Relaxed surfaces of Ag5Au5Zn2 (C2/m)

Miller indices refer to the conventional cell with roughly a = 12.6 Å, b = 4.2 Å, c = 8.8 Å, beta = 117.5°. A slab's termination, or an adsorbate's site, needn't be the most stable one. Unless it was free, the lattice is the bulk crystal's, which may come from another functional.

A (311) slab with O added as an adsorbate (20 Ag, 20 Au, 1 O and 8 Zn atoms), relaxed in RPBE with the first 24 atoms held:
49
Lattice="9.1197 0 0 -0.1097 9.8726 0 0 0 21.7126" pbc="T T F"
Ag 7.421 3.245 5.922
Zn 2.793 5.641 5.943
Ag 8.957 5.69 5.88
Ag 5.941 0.704 5.985
Ag 2.951 0.806 6.015
Au 9.02 0.81 6.021
Au 1.431 3.289 5.959
Au 4.458 3.476 5.987
Zn 5.998 5.773 6.014
Ag 1.344 8.141 5.962
Au 7.46 8.13 6.013
Au 4.24 7.906 6.061
Zn 8.891 7.43 8.346
Au 4.455 0.042 8.409
Ag 7.52 0.062 8.415
Ag 2.885 2.538 8.409
Au 5.965 2.576 8.392
Ag 9.011 2.609 8.392
Ag 4.376 5.077 8.435
Au 7.468 5.082 8.396
Au 1.411 5.233 8.38
Zn 2.895 7.533 8.45
Ag 5.896 7.496 8.406
Au 1.236 9.724 8.477
Au 7.516 7.068 10.701
Zn 5.815 9.262 10.714
Ag 4.455 1.912 10.814
Ag 8.961 4.328 10.813
Au 2.842 4.361 10.781
Ag 5.996 4.4 10.776
Ag 1.33 6.902 10.758
Au 4.366 6.892 10.795
Ag 2.851 9.351 10.83
Zn 8.958 9.392 10.799
Au 7.372 1.661 10.915
Au 1.388 1.858 10.869
Au 4.385 3.797 13.128
Au 4.496 8.59 13.098
Au 1.202 8.707 13.14
Ag 7.402 8.73 13.116
Ag 5.983 6.171 13.195
Au 8.96 6.164 13.185
Ag 2.821 6.256 13.245
Ag 1.411 3.716 13.301
Au 7.475 3.717 13.269
Zn 2.729 1.243 13.365
Ag 9.001 1.294 13.377
Zn 6.055 1.533 13.443
O 4.445 0.727 14.09

A (311) slab with O added as an adsorbate (20 Ag, 20 Au, 1 O and 8 Zn atoms), relaxed in RPBE with the first 24 atoms held:
49
Lattice="9.1197 0 0 -0.1097 9.8726 0 0 0 21.7126" pbc="T T F"
Ag 7.421 3.245 5.922
Zn 2.793 5.641 5.943
Ag 8.957 5.69 5.88
Ag 5.941 0.704 5.985
Ag 2.951 0.806 6.015
Au 9.02 0.81 6.021
Au 1.431 3.289 5.959
Au 4.458 3.476 5.987
Zn 5.998 5.773 6.014
Ag 1.344 8.141 5.962
Au 7.46 8.13 6.013
Au 4.24 7.906 6.061
Zn 8.891 7.43 8.346
Au 4.455 0.042 8.409
Ag 7.52 0.062 8.415
Ag 2.885 2.538 8.409
Au 5.965 2.576 8.392
Ag 9.011 2.609 8.392
Ag 4.376 5.077 8.435
Au 7.468 5.082 8.396
Au 1.411 5.233 8.38
Zn 2.895 7.533 8.45
Ag 5.896 7.496 8.406
Au 1.236 9.724 8.477
Au 7.511 7.067 10.708
Zn 5.836 9.25 10.724
Ag 4.459 1.885 10.827
Au 2.862 4.34 10.81
Ag 8.962 4.307 10.789
Ag 5.977 4.392 10.796
Au 4.366 6.848 10.753
Ag 1.319 6.877 10.757
Ag 2.869 9.305 10.83
Zn 8.949 9.385 10.816
Au 7.379 1.677 10.881
Au 1.422 1.83 10.879
Au 4.553 8.638 13.082
Au 7.469 3.613 13.213
Au 4.389 3.835 13.241
Ag 5.986 6.132 13.195
Au 8.949 6.129 13.171
Ag 2.87 6.24 13.227
Au 1.234 8.626 13.172
Ag 7.411 8.667 13.226
Ag 9.004 1.222 13.346
Ag 1.373 3.694 13.253
Zn 2.755 0.958 13.362
Zn 6.111 1.167 13.456
O 4.358 1.733 14.061

A (311) slab (20 Ag, 20 Au and 8 Zn atoms), relaxed in RPBE with the first 24 atoms held:
48
Lattice="9.1197 0 0 -0.1097 9.8726 0 0 0 21.7126" pbc="T T F"
Ag 7.421 3.245 5.922
Zn 2.793 5.641 5.943
Ag 8.957 5.69 5.88
Ag 5.941 0.704 5.985
Ag 2.951 0.806 6.015
Au 9.02 0.81 6.021
Au 1.431 3.289 5.959
Au 4.458 3.476 5.987
Zn 5.998 5.773 6.014
Ag 1.344 8.141 5.962
Au 7.46 8.13 6.013
Au 4.24 7.906 6.061
Zn 8.891 7.43 8.346
Au 4.455 0.042 8.409
Ag 7.52 0.062 8.415
Ag 2.885 2.538 8.409
Au 5.965 2.576 8.392
Ag 9.011 2.609 8.392
Ag 4.376 5.077 8.435
Au 7.468 5.082 8.396
Au 1.411 5.233 8.38
Zn 2.895 7.533 8.45
Ag 5.896 7.496 8.406
Au 1.236 9.724 8.477
Au 7.51 7.072 10.728
Zn 5.848 9.255 10.729
Au 7.439 1.693 10.843
Au 1.387 1.851 10.831
Ag 4.475 1.856 10.78
Ag 8.959 4.324 10.824
Au 2.89 4.352 10.828
Ag 5.969 4.393 10.804
Ag 1.334 6.869 10.78
Au 4.392 6.883 10.798
Ag 2.848 9.303 10.794
Zn 8.97 9.371 10.859
Au 4.505 8.913 13.14
Zn 2.859 1.169 13.189
Au 4.397 3.474 13.228
Ag 5.892 6.131 13.205
Au 8.951 6.135 13.174
Ag 2.91 6.241 13.222
Au 1.28 8.685 13.171
Ag 7.398 8.668 13.241
Ag 9.01 1.247 13.323
Zn 6.055 1.297 13.296
Au 7.423 3.646 13.255
Ag 1.421 3.695 13.286

A (31-3) slab (20 Ag, 20 Au and 8 Zn atoms), relaxed in RPBE:
48
Lattice="9.1197 0 0 3.0989 9.9042 0 0 0 21.9386" pbc="T T F"
Ag 12.205 9.866 7.193
Ag 4.562 2.336 7.275
Au 1.576 2.368 7.346
Au 10.612 7.449 7.345
Ag 7.623 7.492 7.284
Zn 6.013 9.881 7.33
Au 7.523 2.385 7.373
Au 6.071 4.887 7.417
Ag 9.163 4.881 7.42
Ag 3.045 4.954 7.396
Zn 9.296 9.878 7.463
Au 4.72 7.5 7.582
Au 4.443 0.522 9.632
Zn 2.966 8.039 9.626
Ag 1.459 0.522 9.737
Ag 9.094 8.036 9.743
Au 7.626 0.525 9.765
Au 3.027 3.073 9.758
Ag 6.05 3.062 9.821
Ag 9.104 3.088 9.788
Ag 4.533 5.646 9.844
Au 7.586 5.599 9.787
Zn 6.197 8.025 9.86
Au 10.717 5.669 9.993
Au 4.474 8.519 11.945
Ag 6.042 1.221 12.117
Zn 8.994 6.163 12.079
Ag 10.658 8.542 12.095
Ag 2.988 1.196 12.15
Au 9.065 1.21 12.181
Ag 1.513 3.761 12.202
Au 4.466 3.758 12.173
Ag 6.097 6.152 12.196
Au 7.605 8.589 12.152
Au 7.649 3.761 12.307
Zn 3.105 6.149 12.313
Au 10.471 6.687 14.357
Zn 5.895 4.31 14.476
Ag 3.027 9.233 14.542
Ag 6.028 9.307 14.519
Au 9.12 9.3 14.522
Au 1.396 1.916 14.592
Au 4.569 1.898 14.566
Zn 9.178 4.306 14.609
Au 4.579 6.738 14.593
Ag 7.53 1.947 14.664
Ag 2.986 4.321 14.745
Ag 7.568 6.695 14.654

A (31-3) slab with O added as an adsorbate (20 Ag, 20 Au, 1 O and 8 Zn atoms), relaxed in RPBE with the first 24 atoms held:
49
Lattice="9.1197 0 0 3.0989 9.9042 0 0 0 21.9386" pbc="T T F"
Ag 12.205 9.866 5.943
Ag 4.562 2.336 6.025
Ag 7.623 7.492 6.034
Au 1.576 2.368 6.096
Au 7.523 2.385 6.123
Ag 3.045 4.954 6.146
Au 10.612 7.449 6.095
Zn 6.013 9.881 6.08
Au 6.071 4.887 6.167
Ag 9.163 4.881 6.17
Zn 9.296 9.878 6.213
Au 4.72 7.5 6.332
Au 4.443 0.522 8.382
Zn 2.966 8.039 8.376
Ag 1.459 0.522 8.487
Au 7.626 0.525 8.515
Au 3.027 3.073 8.508
Ag 9.104 3.088 8.538
Au 7.586 5.599 8.537
Ag 9.094 8.036 8.493
Ag 6.05 3.062 8.571
Ag 4.533 5.646 8.594
Zn 6.197 8.025 8.61
Au 10.717 5.669 8.743
Au 4.477 8.509 10.673
Ag 6.03 1.199 10.847
Zn 8.974 6.144 10.84
Ag 10.665 8.538 10.822
Ag 2.977 1.209 10.867
Au 9.077 1.213 10.925
Au 7.594 8.551 10.913
Au 7.636 3.727 10.996
Ag 1.47 3.804 11.016
Au 4.507 3.753 10.985
Zn 3.11 6.127 10.979
Ag 6.103 6.123 10.991
Au 10.518 6.675 13.047
Ag 5.981 9.31 13.24
Au 1.417 1.915 13.338
Au 4.542 1.866 13.298
Ag 7.524 1.852 13.344
Au 4.459 6.766 13.286
Ag 3.016 9.253 13.296
Au 9.115 9.292 13.252
Zn 5.833 4.313 13.371
Ag 2.98 4.305 13.539
Ag 7.571 6.871 13.469
Zn 9.245 4.276 13.563
O 7.501 4.658 14.248

A (311) slab (25 Ag, 25 Au and 10 Zn atoms), relaxed in r2SCAN:
60
Lattice="8.818 0 0 -0.1713 9.7221 0 0 0 23.9344" pbc="T T F"
Ag 8.652 5.222 7.129
Ag 7.201 2.807 7.184
Au 1.388 2.861 7.205
Au 4.321 3.033 7.244
Zn 2.713 5.166 7.168
Ag 1.284 7.625 7.239
Ag 5.78 0.31 7.254
Ag 2.881 0.413 7.274
Au 8.741 0.406 7.274
Zn 5.792 5.286 7.261
Au 4.11 7.381 7.33
Au 7.17 7.613 7.289
Ag 2.803 2.123 9.608
Au 5.771 2.151 9.612
Ag 8.723 2.185 9.601
Ag 4.236 4.628 9.625
Au 7.199 4.622 9.567
Au 1.364 4.784 9.555
Zn 8.574 6.934 9.555
Ag 5.686 7.008 9.646
Au 4.165 9.386 9.639
Zn 2.785 7.045 9.657
Au 1.158 9.206 9.663
Ag 7.123 9.405 9.658
Ag 1.261 6.368 11.944
Au 7.235 6.529 11.918
Zn 5.589 8.719 11.946
Au 7.154 1.285 12.016
Au 1.355 1.425 11.963
Ag 4.309 1.446 11.99
Au 2.785 3.907 11.967
Ag 5.753 3.936 11.984
Ag 8.636 3.879 11.95
Au 4.215 6.389 11.972
Ag 2.7 8.768 11.967
Zn 8.628 8.818 11.988
Zn 2.785 0.769 14.278
Ag 8.702 0.807 14.288
Ag 1.334 3.187 14.31
Ag 5.665 5.629 14.333
Ag 2.767 5.692 14.326
Au 8.617 5.663 14.322
Ag 7.094 8.131 14.277
Au 1.234 8.151 14.296
Au 4.241 8.331 14.272
Zn 5.815 0.88 14.379
Au 4.207 3.03 14.38
Au 7.19 3.193 14.367
Au 7.219 0.201 16.645
Au 1.46 0.434 16.605
Ag 4.287 0.19 16.696
Zn 8.597 2.529 16.673
Au 1.25 4.781 16.691
Au 4.182 4.954 16.729
Ag 7.188 5.007 16.75
Ag 2.689 7.402 16.661
Au 5.647 7.409 16.66
Ag 8.608 7.504 16.68
Zn 2.857 2.648 16.767
Ag 5.736 2.593 16.805

A (31-3) slab (25 Ag, 25 Au and 10 Zn atoms), relaxed in r2SCAN:
60
Lattice="8.818 0 0 2.9598 9.8144 0 0 0 24.0786" pbc="T T F"
Ag 8.771 0.025 7.185
Zn 2.835 0.037 7.335
Au 1.474 2.387 7.336
Ag 4.385 2.381 7.283
Au 7.268 2.419 7.346
Ag 7.329 7.48 7.292
Zn 5.943 0.017 7.432
Ag 2.908 4.946 7.361
Au 5.842 4.894 7.396
Ag 8.82 4.901 7.407
Au 10.252 7.437 7.375
Au 4.492 7.517 7.573
Au 4.278 0.606 9.571
Zn 2.83 8.05 9.612
Ag 1.391 0.596 9.658
Au 7.326 0.604 9.684
Au 2.889 3.127 9.7
Ag 8.764 3.145 9.722
Au 7.301 5.645 9.733
Ag 4.343 5.65 9.735
Ag 8.74 8.051 9.678
Ag 5.839 3.122 9.758
Zn 5.925 8.041 9.775
Au 10.306 5.695 9.887
Au 4.257 8.589 11.852
Ag 2.859 1.341 12.05
Ag 5.787 1.341 12.029
Au 8.732 1.341 12.039
Ag 5.803 6.248 12.039
Zn 8.688 6.261 11.976
Ag 10.217 8.636 11.992
Au 7.289 8.654 12.023
Au 4.318 3.842 12.056
Ag 1.389 3.861 12.086
Zn 2.918 6.235 12.102
Au 7.35 3.908 12.226
Au 10.119 6.801 14.192
Zn 5.681 4.455 14.304
Ag 7.264 6.846 14.343
Au 4.306 6.851 14.346
Ag 5.768 9.375 14.321
Au 1.32 2.078 14.394
Ag 7.256 2.086 14.421
Ag 2.867 4.446 14.4
Ag 2.842 9.351 14.357
Au 8.717 9.369 14.379
Au 4.368 2.076 14.507
Zn 8.777 4.446 14.466
Au 7.115 4.98 16.506
Zn 2.704 2.665 16.647
Au 1.379 0.263 16.732
Au 7.173 0.295 16.743
Zn 5.811 2.645 16.743
Au 10.172 5.059 16.704
Ag 8.698 7.55 16.718
Ag 2.787 7.595 16.671
Au 5.764 7.602 16.682
Ag 4.261 0.301 16.796
Ag 4.277 5.016 16.787
Ag 8.693 2.657 16.894

A (010) slab (25 Ag, 25 Au and 10 Zn atoms), relaxed in r2SCAN:
60
Lattice="8.7743 0 0 3.1143 10.9973 0 0 0 22.7812" pbc="T T F"
Ag 0 0 7.066
Ag 6.186 1.08 7.232
Ag 3.342 1.887 7.225
Zn 6.789 3.837 7.209
Au 4.277 4.62 7.238
Au 7.612 6.377 7.238
Zn 5.099 7.161 7.209
Ag 8.546 9.11 7.225
Ag 5.703 9.918 7.232
Au 9.188 2.777 7.299
Au 1.557 5.499 7.261
Au 2.7 8.221 7.299
Au 4.387 0 9.195
Au 1.65 0.849 9.238
Au 10.239 10.148 9.238
Zn 7.863 1.768 9.344
Au 5.332 2.744 9.314
Ag 2.483 3.615 9.286
Ag 8.564 4.592 9.35
Ag 3.325 6.406 9.35
Ag 9.406 7.382 9.286
Au 6.557 8.253 9.314
Zn 4.026 9.229 9.344
Ag 5.944 5.499 9.372
Ag 0 0 11.391
Ag 6.089 0.922 11.391
Ag 3.367 1.817 11.391
Au 9.337 2.747 11.391
Zn 6.818 3.706 11.391
Au 4.227 4.541 11.391
Au 1.557 5.499 11.391
Au 7.661 6.456 11.391
Zn 5.071 7.291 11.391
Au 2.551 8.25 11.391
Ag 8.521 9.18 11.391
Ag 5.8 10.075 11.391
Zn 7.863 1.768 13.437
Ag 8.564 4.592 13.432
Ag 5.944 5.499 13.41
Ag 3.325 6.406 13.432
Zn 4.026 9.229 13.437
Au 1.65 0.849 13.543
Au 5.332 2.744 13.468
Ag 2.483 3.615 13.495
Ag 9.406 7.382 13.495
Au 6.557 8.253 13.468
Au 10.239 10.148 13.543
Au 4.387 0 13.586
Ag 6.186 1.08 15.549
Au 9.188 2.777 15.482
Au 4.277 4.62 15.543
Au 1.557 5.499 15.52
Au 7.612 6.377 15.543
Au 2.7 8.221 15.482
Ag 5.703 9.918 15.549
Ag 3.342 1.887 15.556
Zn 6.789 3.837 15.572
Zn 5.099 7.161 15.572
Ag 8.546 9.11 15.556
Ag 0 0 15.715

A (001) slab (10 Ag, 10 Au and 4 Zn atoms), relaxed in r2SCAN with the first 12 atoms held:
24
Lattice="4.1906 0 0 -2.0953 6.1842 0 0 0 28.0183" pbc="T T F"
Au 2.095 3.995 10.868
Ag 0 2.054 10.998
Au 0 6.165 10.994
Au 2.095 2.008 13
Ag 0 4.103 13.017
Ag 2.095 6.097 12.983
Ag 0 1.961 15.002
Au 2.095 4.034 15.005
Au 2.095 0.02 15.131
Zn 2.095 2.025 16.932
Ag 0 4.015 16.9
Zn 2.095 6.006 16.869
Ag 2.095 4.151 7.148
Au 2.095 0.045 7.266
Au 0 2.203 7.437
Zn 2.095 2.03 9.066
Zn 0 4.232 9.083
Ag 2.095 6.154 9.105
Au 0 1.848 18.684
Au 2.095 3.969 18.819
Ag 0 6.068 18.772
Ag 2.095 1.886 20.792
Ag 0 3.972 20.773
Au 2.095 6.035 20.756
